Relaxed crystal structures

CuHg3Se4 (I-42m), relaxed in r2SCAN+rVV10:
{"group": "I-42m", "cell": {"a": 5.952, "c": 11.861}, "sites": [["Cu", "2a", 0, 0, 0], ["Hg", "2b", 0, 0, 0.5], ["Hg", "4d", 0, 0.5, 0.25], ["Se", "8i", 0.2293, 0.2293, 0.1157]]}

Cu2HgSiTe4 (I-42m), relaxed in r2SCAN+rVV10:
{"group": "I-42m", "cell": {"a": 6.116, "c": 11.78}, "sites": [["Cu", "4d", 0, 0.5, 0.25], ["Hg", "2a", 0, 0, 0], ["Si", "2b", 0, 0, 0.5], ["Te", "8i", 0.2295, 0.2295, 0.3646]]}

Cu2ZnSnS4 (I-42m), relaxed in r2SCAN+rVV10:
{"group": "I-42m", "cell": {"a": 5.381, "c": 10.808}, "sites": [["Cu", "4d", 0, 0.5, 0.25], ["Zn", "2a", 0, 0, 0], ["Sn", "2b", 0, 0, 0.5], ["S", "8i", 0.2421, 0.2421, 0.1331]]}

Cu2HgGeS4 (I-42m), relaxed in r2SCAN+rVV10:
{"group": "I-42m", "cell": {"a": 5.485, "c": 10.434}, "sites": [["Cu", "4d", 0, 0.5, 0.25], ["Hg", "2a", 0, 0, 0], ["Ge", "2b", 0, 0, 0.5], ["S", "8i", 0.2254, 0.2254, 0.3646]]}

Cu2ZnGeSe4 (I-42m), relaxed in r2SCAN+rVV10:
{"group": "I-42m", "cell": {"a": 5.551, "c": 11.144}, "sites": [["Cu", "4d", 0, 0.5, 0.25], ["Zn", "2a", 0, 0, 0], ["Ge", "2b", 0, 0, 0.5], ["Se", "8i", 0.2453, 0.2453, 0.3707]]}

Cu2ZnSnSe4 (I-42m), relaxed in r2SCAN+rVV10:
{"group": "I-42m", "cell": {"a": 5.661, "c": 11.366}, "sites": [["Cu", "4d", 0, 0.5, 0.25], ["Zn", "2a", 0, 0, 0], ["Sn", "2b", 0, 0, 0.5], ["Se", "8i", 0.2407, 0.2407, 0.1345]]}

Cu2CdSnSe4 (I-42m), relaxed in r2SCAN+rVV10:
{"group": "I-42m", "cell": {"a": 5.824, "c": 11.403}, "sites": [["Cu", "4d", 0, 0.5, 0.25], ["Cd", "2a", 0, 0, 0], ["Sn", "2b", 0, 0, 0.5], ["Se", "8i", 0.2445, 0.2445, 0.3592]]}

Cu2ZnGeTe4 (I-42m), relaxed in r2SCAN+rVV10:
{"group": "I-42m", "cell": {"a": 5.994, "c": 11.917}, "sites": [["Cu", "4d", 0, 0.5, 0.25], ["Zn", "2a", 0, 0, 0], ["Ge", "2b", 0, 0, 0.5], ["Te", "8i", 0.2487, 0.2487, 0.3674]]}

Cu3SbS4 (I-42m), relaxed in r2SCAN+rVV10:
{"group": "I-42m", "cell": {"a": 5.349, "c": 10.692}, "sites": [["Cu", "2a", 0, 0, 0], ["Cu", "4d", 0, 0.5, 0.25], ["Sb", "2b", 0, 0, 0.5], ["S", "8i", 0.2373, 0.2373, 0.132]]}
